Relaxed structures from a DFT study of interstitial Cu in Al2O3 (R-3c)

They can include metastable forms and reference structures, such as a clean host or a free molecule. Learned potentials proposed many of the starting structures, and made any amorphous part.

A periodic cell (Al76CuO114, charge +2, net moment 1 μB), relaxed in DD-r2SCAN (32.2% exact exchange):
191
Lattice="4.7188 10.8976 -4.2966 7.0782 -9.5354 -4.2966 -11.797 -1.3622 -4.2966" pbc="T T T"
O -0.729 -1.486 -11.844
O 1.649 0.111 -11.841
O -0.924 1.373 -11.845
Al -0.002 0 -11.135
Al -0.001 -2.748 -10.523
Al -2.383 1.374 -10.527
Al 2.373 1.372 -10.519
O -1.636 -5.339 -9.668
O -3.807 -4.083 -9.668
O 0.915 -4.085 -9.657
O -1.634 -2.835 -9.675
O 3.086 -2.847 -9.665
O -4.01 -1.254 -9.67
O 0.748 -1.253 -9.728
O 5.429 -1.252 -9.664
O -1.471 -0.028 -9.742
O 3.25 0.002 -9.652
O -3.996 1.249 -9.66
O 5.434 1.25 -9.668
O 0.705 1.275 -9.731
O -1.638 2.829 -9.672
O 3.076 2.833 -9.657
O -3.804 4.086 -9.669
O 0.917 4.094 -9.665
O -1.632 5.336 -9.665
Al -2.391 -1.382 -8.863
Al 2.376 -1.393 -8.854
Al -0.001 2.754 -8.853
Al -0.002 -5.455 -8.832
Al -4.721 -5.445 -8.833
Al 7.07 -1.361 -8.835
Al -4.721 2.728 -8.833
Al 4.718 2.724 -8.83
Al -2.353 6.81 -8.833
Al -0.024 0 -8.677
Al -4.712 -8.152 -8.35
Al -2.366 -4.102 -8.367
Al 2.359 -4.097 -8.355
Al -4.726 0.001 -8.358
Al 4.721 0.002 -8.361
Al 9.414 -0.005 -8.353
Al -2.365 4.1 -8.366
Al 2.362 4.091 -8.355
Al -4.704 8.156 -8.348
O -0.876 -1.39 -7.58
O -0.763 1.446 -7.578
O -0.908 -9.537 -7.514
O -3.074 -8.279 -7.519
O -5.442 -6.697 -7.516
O -0.719 -6.708 -7.514
O -3.275 -5.45 -7.52
O 1.442 -5.445 -7.512
O -5.444 -4.198 -7.523
O -0.733 -4.217 -7.525
O 3.994 -4.192 -7.52
O -3.08 -2.616 -7.524
O 1.632 -2.592 -7.51
O 6.351 -2.613 -7.524
O -5.629 -1.364 -7.52
O 3.779 -1.351 -7.512
O 8.515 -1.363 -7.518
O -3.062 -0.121 -7.517
O 1.563 -0.055 -7.514
O 6.348 -0.112 -7.522
O -5.432 1.472 -7.51
O 4.002 1.471 -7.519
O 8.701 1.477 -7.524
O -3.282 2.743 -7.526
O 1.427 2.715 -7.506
O 6.162 2.725 -7.517
O -5.445 3.975 -7.515
O -0.724 3.971 -7.515
O 3.991 3.971 -7.512
O 8.709 3.98 -7.521
O -7.803 5.554 -7.52
O -3.08 5.561 -7.519
O 1.634 5.558 -7.52
O -5.632 6.8 -7.518
O -0.914 6.815 -7.522
O -3.08 8.061 -7.511
Al -7.079 -6.806 -6.687
Al -2.358 -6.808 -6.685
Al 2.357 -6.808 -6.678
Al 0.001 -2.804 -6.696
Al -4.738 -2.736 -6.687
Al 4.732 -2.734 -6.685
Al 9.431 -2.727 -6.688
Al -7.071 1.365 -6.676
Al -2.423 1.399 -6.708
Al 2.415 1.414 -6.673
Al 7.07 1.359 -6.687
Al -4.716 5.443 -6.686
Al 4.716 5.445 -6.678
Al 0 5.473 -6.686
Al -2.353 9.532 -6.684
Cu 0 0 -6.445
Al 2.352 -9.533 -6.205
Al -0.001 -5.473 -6.203
Al -4.717 -5.446 -6.211
Al 4.715 -5.443 -6.203
Al -7.071 -1.36 -6.202
Al -2.416 -1.414 -6.216
Al 2.422 -1.4 -6.181
Al 7.07 -1.365 -6.213
Al -9.432 2.726 -6.201
Al -4.733 2.733 -6.204
Al 4.737 2.736 -6.202
Al -0.002 2.804 -6.193
Al -2.358 6.808 -6.211
Al 2.357 6.807 -6.204
Al 7.078 6.805 -6.202
O 3.079 -8.062 -5.378
O 0.913 -6.816 -5.367
O 5.631 -6.8 -5.371
O -1.635 -5.559 -5.369
O 3.08 -5.561 -5.37
O 7.802 -5.554 -5.369
O -8.71 -3.981 -5.368
O -3.992 -3.971 -5.377
O 0.723 -3.972 -5.374
O 5.444 -3.976 -5.374
O -6.163 -2.726 -5.372
O -1.428 -2.716 -5.383
O 3.282 -2.743 -5.363
O -8.702 -1.478 -5.365
O -4.003 -1.472 -5.37
O 5.431 -1.472 -5.379
O -6.349 0.112 -5.367
O -1.563 0.055 -5.375
O 3.062 0.121 -5.372
O -8.516 1.362 -5.371
O -3.78 1.351 -5.377
O 5.628 1.363 -5.369
O -6.351 2.613 -5.365
O -1.633 2.592 -5.379
O 3.079 2.616 -5.365
O -3.994 4.191 -5.369
O 0.732 4.217 -5.364
O 5.443 4.198 -5.366
O -1.443 5.445 -5.377
O 3.274 5.449 -5.369
O 0.718 6.708 -5.375
O 5.441 6.696 -5.373
O 3.073 8.279 -5.37
O 0.907 9.537 -5.375
O 0.762 -1.446 -5.311
O 0.875 1.389 -5.309
Al 4.703 -8.157 -4.541
Al -2.363 -4.092 -4.534
Al 2.364 -4.1 -4.523
Al -9.415 0.004 -4.536
Al -4.722 -0.002 -4.528
Al 4.725 -0.002 -4.531
Al -2.36 4.097 -4.534
Al 2.365 4.102 -4.522
Al 4.712 8.151 -4.539
Al 0.023 -0.001 -4.212
Al 2.352 -6.811 -4.056
Al -4.719 -2.725 -4.059
Al 4.72 -2.729 -4.056
Al -7.071 1.361 -4.054
Al 4.72 5.444 -4.056
Al 0.001 5.455 -4.057
Al 0 -2.754 -4.036
Al -2.377 1.392 -4.035
Al 2.39 1.381 -4.026
O 1.631 -5.337 -3.224
O -0.918 -4.094 -3.224
O 3.803 -4.087 -3.22
O -3.076 -2.833 -3.232
O 1.637 -2.829 -3.217
O -5.435 -1.25 -3.221
O -0.706 -1.275 -3.158
O 3.995 -1.25 -3.229
O -3.251 -0.002 -3.237
O -5.43 1.252 -3.225
O -0.749 1.253 -3.161
O 4.009 1.253 -3.219
O -3.087 2.846 -3.224
O 1.634 2.835 -3.214
O -0.916 4.085 -3.232
O 3.806 4.083 -3.221
O 1.635 5.339 -3.221
O 1.47 0.027 -3.147
Al -2.374 -1.373 -2.37
Al 2.382 -1.374 -2.362
Al 0 2.747 -2.366
Al 0.001 -0.001 -1.754
O 0.923 -1.374 -1.044
O -1.65 -0.112 -1.048
O 0.728 1.485 -1.045

A periodic cell (Al76CuO114, charge +1), relaxed in DD-r2SCAN (32.2% exact exchange):
191
Lattice="4.7188 10.8976 -4.2966 7.0782 -9.5354 -4.2966 -11.797 -1.3622 -4.2966" pbc="T T T"
O -0.723 -1.472 -11.816
O 1.635 0.106 -11.817
O -0.918 1.361 -11.814
Al -0.004 -0.003 -10.982
Al 0.003 -2.722 -10.501
Al 2.358 1.346 -10.517
Al -2.362 1.361 -10.505
O -3.806 -4.079 -9.666
O 0.917 -4.086 -9.669
O -1.636 -2.831 -9.665
O 3.078 -2.832 -9.665
O -3.992 -1.254 -9.671
O 0.721 -1.253 -9.667
O 5.441 -1.252 -9.666
O -1.448 0.001 -9.666
O 3.272 0.003 -9.66
O 0.72 1.247 -9.679
O 5.444 1.248 -9.667
O -3.999 1.251 -9.669
O -1.642 2.834 -9.667
O 3.104 2.835 -9.722
O -3.805 4.086 -9.666
O 0.903 4.067 -9.722
O -1.634 5.337 -9.66
O -1.633 -5.329 -9.644
Al -4.731 -5.436 -8.834
Al 0.016 -5.445 -8.834
Al -2.361 -1.359 -8.831
Al 2.356 -1.364 -8.83
Al 7.077 -1.359 -8.831
Al -4.716 2.723 -8.831
Al -0.018 2.707 -8.846
Al 4.742 2.718 -8.846
Al -2.36 6.814 -8.83
Al 2.359 4.086 -8.61
Al -4.736 -8.177 -8.352
Al -2.355 -4.07 -8.352
Al 2.361 -4.084 -8.355
Al -4.719 -0.003 -8.356
Al -0.006 -0.008 -8.36
Al 4.719 -0.003 -8.355
Al 9.44 0.001 -8.356
Al -2.363 4.087 -8.355
Al -4.718 8.17 -8.355
O 1.448 2.665 -7.589
O 4.045 4.008 -7.589
O 1.584 5.586 -7.589
O -0.914 -9.544 -7.52
O -3.087 -8.293 -7.541
O -5.449 -6.697 -7.52
O -0.713 -6.7 -7.541
O -3.28 -5.441 -7.541
O 1.449 -5.448 -7.52
O -5.445 -4.194 -7.52
O -0.717 -4.193 -7.52
O 3.996 -4.195 -7.519
O -3.082 -2.611 -7.517
O 1.636 -2.619 -7.515
O 6.351 -2.61 -7.519
O -5.633 -1.364 -7.519
O -0.917 -1.363 -7.519
O 3.803 -1.361 -7.516
O 8.524 -1.366 -7.525
O -3.087 -0.113 -7.521
O 1.628 -0.128 -7.521
O 6.355 -0.111 -7.52
O -5.445 1.473 -7.525
O -0.734 1.467 -7.518
O 3.994 1.485 -7.513
O 8.718 1.47 -7.521
O -3.274 2.724 -7.52
O 6.173 2.718 -7.518
O -5.437 3.977 -7.519
O -0.711 3.97 -7.513
O 8.716 3.974 -7.519
O -7.799 5.564 -7.507
O -3.081 5.559 -7.516
O -5.632 6.81 -7.519
O -0.926 6.826 -7.521
O -3.087 8.065 -7.515
Al -2.36 -6.811 -6.799
Al -7.081 -6.813 -6.683
Al 2.363 -6.813 -6.685
Al -4.72 -2.721 -6.685
Al -0.001 -2.722 -6.683
Al 4.716 -2.723 -6.681
Al 9.438 -2.709 -6.668
Al 2.36 1.307 -6.688
Al -7.065 1.353 -6.668
Al -2.377 1.354 -6.685
Al 7.094 1.351 -6.685
Al -4.717 5.45 -6.681
Al -0.048 5.475 -6.688
Al 4.765 5.476 -6.688
Al -2.357 9.534 -6.683
Cu 2.359 4.086 -6.445
Al 2.361 -9.537 -6.209
Al -4.733 -5.44 -6.221
Al 0.014 -5.442 -6.221
Al 4.715 -5.447 -6.204
Al -7.078 -1.367 -6.204
Al -2.36 -1.36 -6.209
Al 2.357 -1.382 -6.204
Al 7.075 -1.361 -6.206
Al -4.717 2.726 -6.206
Al -0.047 2.696 -6.201
Al 4.766 2.697 -6.201
Al -2.376 6.822 -6.204
Al 7.095 6.819 -6.204
Al 2.358 6.865 -6.201
Al -9.438 2.724 -6.09
O 3.082 -8.065 -5.37
O 0.919 -6.811 -5.383
O 5.628 -6.812 -5.369
O 3.083 -5.559 -5.37
O -1.648 -5.541 -5.425
O -8.711 -3.974 -5.368
O -4 -3.972 -5.383
O 0.72 -3.979 -5.364
O 5.438 -3.974 -5.372
O -6.166 -2.723 -5.37
O -1.444 -2.72 -5.37
O 3.273 -2.729 -5.368
O -8.716 -1.476 -5.372
O -3.995 -1.472 -5.37
O 0.722 -1.473 -5.369
O 5.44 -1.475 -5.371
O -6.353 0.107 -5.369
O -1.637 0.112 -5.373
O 3.081 0.099 -5.371
O 5.643 1.347 -5.368
O -3.81 1.359 -5.374
O 0.924 1.369 -5.376
O -6.349 2.61 -5.369
O -1.656 2.612 -5.368
O -3.998 4.198 -5.371
O 5.429 4.202 -5.376
O -1.455 5.455 -5.371
O 0.723 6.687 -5.376
O 5.451 6.705 -5.371
O 3.089 8.301 -5.368
O 0.915 9.534 -5.373
O 7.79 -5.561 -5.348
O -8.518 1.354 -5.348
O 3.134 2.587 -5.3
O 0.673 4.165 -5.3
O 3.27 5.507 -5.301
Al 4.716 -8.176 -4.535
Al -2.366 -4.063 -4.55
Al 2.362 -4.088 -4.533
Al -9.443 -0.017 -4.537
Al -4.716 -0.001 -4.535
Al -0.003 -0.002 -4.534
Al 4.722 -0.009 -4.529
Al -2.37 4.087 -4.529
Al 4.724 8.181 -4.529
Al 2.359 4.086 -4.279
Al 2.369 -6.812 -4.064
Al -4.723 -2.715 -4.064
Al 0.002 -2.723 -4.058
Al 4.715 -2.724 -4.058
Al -7.067 1.349 -4.055
Al -2.363 1.363 -4.059
Al 2.365 1.339 -4.043
Al -0.024 5.455 -4.043
Al 4.735 5.466 -4.043
O 1.655 -5.337 -3.224
O -0.925 -4.094 -3.217
O 3.809 -4.084 -3.218
O -3.082 -2.824 -3.221
O 1.636 -2.837 -3.22
O -5.441 -1.25 -3.222
O -0.723 -1.251 -3.223
O 3.994 -1.253 -3.223
O -3.274 0.005 -3.224
O 1.443 -0.005 -3.223
O -5.439 1.249 -3.22
O 3.999 1.247 -3.21
O -0.721 1.254 -3.229
O -3.084 2.835 -3.222
O 1.647 2.816 -3.167
O -0.92 4.086 -3.21
O 3.815 4.106 -3.167
O 1.614 5.338 -3.167
Al 2.359 -1.365 -2.384
Al -2.358 -1.343 -2.388
Al -0.015 2.717 -2.372
Al 0 -0.003 -1.909
O 0.915 -1.362 -1.074
O -1.638 -0.105 -1.077
O 0.716 1.468 -1.073

A periodic cell (Al76CuO114, charge +3, net moment 2 μB), relaxed in r2SCAN:
191
Lattice="4.7594 10.9914 -4.332 7.1392 -9.6175 -4.332 -11.8986 -1.3739 -4.332" pbc="T T T"
O -0.735 -1.5 -11.941
O 1.666 0.113 -11.941
O -0.932 1.386 -11.941
Al 0 0 -11.251
Al 0.002 -2.774 -10.609
Al -2.403 1.384 -10.609
Al 2.4 1.389 -10.609
O 3.12 -2.881 -9.753
O -4.056 -1.262 -9.753
O 0.765 -1.267 -9.812
O -1.48 -0.03 -9.812
O 0.714 1.296 -9.811
O 0.934 4.143 -9.753
O -1.648 -5.376 -9.749
O -3.833 -4.111 -9.748
O 0.926 -4.119 -9.735
O -1.636 -2.838 -9.731
O 5.476 -1.264 -9.748
O 3.275 0.002 -9.731
O -4.03 1.257 -9.735
O 5.479 1.261 -9.748
O -1.641 2.835 -9.731
O 3.103 2.861 -9.735
O -3.833 4.115 -9.749
O -1.644 5.375 -9.748
Al -2.439 -1.379 -8.953
Al 2.413 -1.423 -8.953
Al 0.025 2.801 -8.953
Al -4.757 -5.488 -8.913
Al 0 -5.5 -8.907
Al 7.131 -1.376 -8.913
Al -4.764 2.749 -8.907
Al 4.762 2.75 -8.907
Al -2.375 6.863 -8.913
Al 0 0 -8.777
Al -4.752 -8.219 -8.417
Al -2.381 -4.133 -8.436
Al 2.382 -4.137 -8.424
Al -4.774 0.005 -8.424
Al 4.769 0.004 -8.436
Al 9.493 -0.006 -8.417
Al -2.389 4.128 -8.436
Al 2.391 4.131 -8.424
Al -4.743 8.224 -8.417
O -0.916 -9.619 -7.576
O -3.099 -8.348 -7.581
O -5.487 -6.753 -7.577
O -0.725 -6.76 -7.577
O -3.301 -5.491 -7.587
O 1.452 -5.486 -7.567
O -5.487 -4.231 -7.589
O -0.736 -4.244 -7.585
O 4.029 -4.225 -7.583
O -3.085 -2.626 -7.584
O 1.655 -2.607 -7.575
O 6.407 -2.636 -7.589
O -5.674 -1.377 -7.583
O -0.823 -1.355 -7.587
O 3.816 -1.359 -7.584
O 8.591 -1.375 -7.577
O -3.086 -0.131 -7.575
O 6.405 -0.113 -7.587
O 1.584 -0.036 -7.587
O -0.762 1.39 -7.587
O -5.478 1.484 -7.567
O 4.043 1.485 -7.585
O 8.778 1.49 -7.581
O 1.43 2.737 -7.575
O -3.308 2.759 -7.585
O 6.216 2.752 -7.577
O -5.492 4.007 -7.577
O -0.732 3.984 -7.584
O 4.024 4.001 -7.567
O 8.787 4.016 -7.576
O -7.873 5.602 -7.576
O -3.105 5.603 -7.587
O 1.644 5.602 -7.583
O -5.681 6.857 -7.581
O -0.921 6.867 -7.589
O -3.105 8.128 -7.577
Al -7.139 -6.86 -6.747
Al -2.376 -6.861 -6.748
Al 2.372 -6.863 -6.726
Al -4.781 -2.759 -6.744
Al 0.022 -2.843 -6.745
Al 4.779 -2.761 -6.744
Al 9.509 -2.753 -6.747
Al -7.13 1.376 -6.726
Al -2.474 1.402 -6.745
Al 2.451 1.44 -6.745
Al 7.129 1.373 -6.748
Al -4.754 5.488 -6.748
Al 0.001 5.519 -6.744
Al 4.757 5.486 -6.726
Al -2.371 9.612 -6.747
Cu 0 0 -6.497
Al -4.757 -5.486 -6.269
Al -0.002 -5.52 -6.251
Al 7.129 -1.377 -6.269
Al -4.78 2.761 -6.251
Al 4.78 2.758 -6.251
Al -2.373 6.862 -6.269
Al 2.37 -9.613 -6.247
Al 4.753 -5.488 -6.247
Al -7.13 -1.373 -6.247
Al -2.452 -1.441 -6.25
Al 2.473 -1.403 -6.25
Al -9.51 2.753 -6.247
Al -0.022 2.843 -6.25
Al 2.375 6.861 -6.247
Al 7.139 6.859 -6.247
O 3.104 -8.128 -5.418
O 0.92 -6.867 -5.406
O 5.68 -6.857 -5.413
O -1.644 -5.602 -5.412
O 3.104 -5.604 -5.408
O 7.872 -5.602 -5.419
O -8.788 -4.017 -5.419
O -4.025 -4.001 -5.428
O 0.731 -3.985 -5.411
O 5.491 -4.007 -5.418
O -6.216 -2.753 -5.418
O 3.307 -2.759 -5.41
O -1.43 -2.738 -5.42
O -8.779 -1.491 -5.413
O -4.044 -1.485 -5.41
O 5.477 -1.485 -5.428
O 0.761 -1.39 -5.408
O -1.585 0.035 -5.408
O -6.406 0.113 -5.408
O 3.085 0.13 -5.42
O -8.592 1.375 -5.418
O -3.817 1.359 -5.411
O 0.822 1.355 -5.408
O 5.673 1.377 -5.412
O -6.408 2.636 -5.406
O -1.656 2.607 -5.42
O 3.085 2.625 -5.411
O -4.03 4.224 -5.412
O 0.735 4.244 -5.41
O 5.486 4.231 -5.406
O -1.453 5.485 -5.428
O 3.3 5.49 -5.408
O 0.724 6.759 -5.418
O 5.486 6.753 -5.418
O 3.098 8.348 -5.413
O 0.915 9.618 -5.419
Al 4.742 -8.225 -4.578
Al -2.392 -4.132 -4.571
Al 2.388 -4.128 -4.559
Al -9.494 0.005 -4.578
Al -4.77 -0.005 -4.559
Al 4.773 -0.006 -4.571
Al -2.383 4.137 -4.571
Al 2.38 4.133 -4.559
Al 4.751 8.219 -4.578
Al 0 0 -4.218
Al 2.374 -6.864 -4.082
Al -4.763 -2.751 -4.088
Al 4.763 -2.749 -4.088
Al -7.132 1.375 -4.082
Al -0.001 5.499 -4.088
Al 4.756 5.488 -4.082
Al -0.025 -2.802 -4.041
Al -2.414 1.422 -4.041
Al 2.438 1.379 -4.041
O -3.104 -2.862 -3.26
O 1.64 -2.836 -3.264
O 4.029 -1.257 -3.26
O -3.276 -0.003 -3.264
O 1.635 2.838 -3.264
O -0.927 4.118 -3.26
O 1.643 -5.375 -3.247
O -0.935 -4.144 -3.242
O 3.832 -4.115 -3.246
O -5.48 -1.262 -3.246
O -0.714 -1.296 -3.183
O 1.479 0.029 -3.183
O -5.477 1.264 -3.247
O -0.766 1.266 -3.183
O 4.055 1.262 -3.242
O -3.121 2.881 -3.242
O 3.833 4.11 -3.247
O 1.647 5.376 -3.246
Al -2.401 -1.389 -2.386
Al 2.403 -1.385 -2.386
Al -0.003 2.773 -2.386
Al 0 0 -1.744
O 0.931 -1.387 -1.053
O -1.667 -0.114 -1.053
O 0.735 1.5 -1.053

A periodic cell (Al76CuO114, charge +2, net moment 1 μB), relaxed in r2SCAN:
191
Lattice="4.7594 10.9914 -4.332 7.1392 -9.6175 -4.332 -11.8986 -1.3739 -4.332" pbc="T T T"
O -0.735 -1.498 -11.941
O 1.663 0.112 -11.937
O -0.932 1.385 -11.941
Al -0.002 0 -11.226
Al -0.001 -2.772 -10.607
Al -2.403 1.385 -10.61
Al 2.392 1.383 -10.601
O -1.651 -2.862 -9.758
O -4.046 -1.265 -9.751
O 0.754 -1.266 -9.804
O -1.484 -0.028 -9.82
O 0.711 1.283 -9.805
O -1.651 -5.386 -9.747
O -3.84 -4.12 -9.749
O 0.923 -4.121 -9.737
O 3.114 -2.874 -9.747
O 5.475 -1.262 -9.744
O 3.276 0.001 -9.729
O -4.031 1.26 -9.74
O 5.48 1.261 -9.747
O -1.651 2.852 -9.749
O 3.102 2.857 -9.735
O -3.836 4.121 -9.748
O 0.925 4.129 -9.745
O -1.646 5.381 -9.745
Al -4.762 -5.492 -8.908
Al -0.002 -5.503 -8.906
Al -2.414 -1.396 -8.94
Al 2.398 -1.411 -8.933
Al 7.131 -1.372 -8.911
Al 4.758 2.748 -8.904
Al -4.761 2.751 -8.907
Al 0.002 2.778 -8.926
Al -2.374 6.868 -8.908
Al -0.027 -0.005 -8.74
Al -4.753 -8.223 -8.417
Al -2.387 -4.139 -8.435
Al 2.379 -4.134 -8.422
Al -4.767 0.001 -8.425
Al 4.76 0.003 -8.427
Al 9.496 -0.005 -8.42
Al -2.385 4.134 -8.432
Al 2.383 4.127 -8.421
Al -4.745 8.227 -8.415
O -0.917 -9.62 -7.574
O -3.101 -8.352 -7.579
O -5.489 -6.755 -7.577
O -0.725 -6.767 -7.576
O -3.304 -5.498 -7.582
O 1.454 -5.493 -7.574
O -0.739 -4.256 -7.588
O -5.492 -4.236 -7.585
O 4.028 -4.228 -7.582
O -3.111 -2.642 -7.588
O 1.648 -2.615 -7.575
O 6.405 -2.635 -7.587
O -5.678 -1.376 -7.582
O -0.894 -1.417 -7.649
O 3.812 -1.363 -7.576
O 8.588 -1.374 -7.581
O -3.091 -0.124 -7.58
O 1.584 -0.054 -7.57
O 6.402 -0.113 -7.584
O -5.479 1.485 -7.572
O -0.772 1.461 -7.635
O 4.036 1.485 -7.579
O 8.777 1.49 -7.586
O 1.439 2.741 -7.567
O 6.215 2.749 -7.578
O -3.31 2.765 -7.587
O -5.491 4.009 -7.577
O -0.73 4.005 -7.576
O 4.026 4.006 -7.573
O 8.784 4.014 -7.582
O -7.87 5.602 -7.582
O -3.106 5.608 -7.582
O 1.648 5.607 -7.582
O -5.681 6.859 -7.58
O -0.922 6.874 -7.585
O -3.106 8.13 -7.573
Al 0.001 -2.828 -6.756
Al -2.445 1.407 -6.763
Al -7.14 -6.864 -6.743
Al -2.378 -6.867 -6.742
Al 2.376 -6.866 -6.733
Al -4.781 -2.76 -6.745
Al 4.772 -2.758 -6.742
Al 9.512 -2.75 -6.746
Al -7.131 1.377 -6.732
Al 2.435 1.431 -6.723
Al 7.131 1.371 -6.745
Al -4.756 5.49 -6.744
Al 0.001 5.52 -6.743
Al 4.757 5.493 -6.735
Al -2.373 9.614 -6.742
Cu 0 0 -6.498
Al 2.372 -9.614 -6.253
Al -4.758 -5.494 -6.26
Al -0.002 -5.52 -6.252
Al 4.755 -5.49 -6.251
Al -7.132 -1.371 -6.25
Al -2.436 -1.432 -6.272
Al 7.13 -1.378 -6.263
Al -4.773 2.757 -6.253
Al 4.78 2.76 -6.25
Al -2.377 6.866 -6.262
Al 2.378 6.867 -6.253
Al 7.139 6.864 -6.251
Al 2.444 -1.408 -6.232
Al -9.513 2.749 -6.249
Al -0.002 2.827 -6.239
O 3.105 -8.131 -5.422
O 0.921 -6.874 -5.41
O 5.68 -6.859 -5.415
O -1.649 -5.608 -5.413
O 3.106 -5.609 -5.413
O 7.869 -5.602 -5.413
O -8.785 -4.015 -5.413
O -4.027 -4.006 -5.422
O 0.729 -4.006 -5.419
O 5.49 -4.01 -5.418
O 3.31 -2.765 -5.408
O -6.216 -2.749 -5.417
O -1.44 -2.742 -5.428
O -8.777 -1.49 -5.408
O -4.036 -1.486 -5.416
O 0.771 -1.461 -5.36
O 5.478 -1.485 -5.423
O -6.403 0.112 -5.411
O -1.585 0.053 -5.425
O 3.09 0.123 -5.415
O -8.589 1.374 -5.414
O -3.813 1.362 -5.419
O 5.677 1.376 -5.413
O -6.406 2.635 -5.408
O -1.648 2.615 -5.42
O 3.11 2.642 -5.407
O -4.029 4.227 -5.413
O 5.491 4.235 -5.41
O 0.739 4.255 -5.407
O -1.455 5.493 -5.421
O 3.303 5.497 -5.413
O 0.724 6.766 -5.419
O 5.488 6.755 -5.418
O 3.1 8.351 -5.416
O 0.916 9.62 -5.421
O 0.893 1.416 -5.346
Al 4.744 -8.227 -4.58
Al -2.384 -4.127 -4.574
Al 2.384 -4.134 -4.563
Al -9.497 0.004 -4.575
Al -4.761 -0.003 -4.568
Al 4.766 -0.002 -4.57
Al -2.38 4.134 -4.573
Al 2.386 4.139 -4.56
Al 4.752 8.222 -4.578
Al 0.027 0.004 -4.255
Al 2.373 -6.869 -4.087
Al -0.003 -2.778 -4.069
Al 4.76 -2.752 -4.088
Al -4.759 -2.749 -4.091
Al -7.132 1.372 -4.084
Al -2.398 1.41 -4.062
Al 2.413 1.396 -4.055
Al 0.001 5.503 -4.089
Al 4.761 5.491 -4.087
O 1.646 -5.382 -3.25
O -0.926 -4.129 -3.25
O -3.103 -2.857 -3.26
O 4.03 -1.26 -3.255
O -3.277 -0.001 -3.266
O -5.476 1.262 -3.251
O -0.924 4.121 -3.258
O 3.835 -4.121 -3.247
O 1.65 -2.852 -3.246
O -5.481 -1.261 -3.248
O -0.712 -1.283 -3.19
O 1.483 0.028 -3.175
O -0.754 1.265 -3.191
O 4.045 1.265 -3.244
O -3.115 2.873 -3.248
O 1.65 2.861 -3.237
O 3.839 4.119 -3.246
O 1.65 5.385 -3.248
Al -2.393 -1.383 -2.394
Al 2.402 -1.386 -2.385
Al 0 2.772 -2.388
Al 0.001 -0.001 -1.769
O 0.931 -1.385 -1.054
O -1.664 -0.112 -1.058
O 0.734 1.498 -1.054
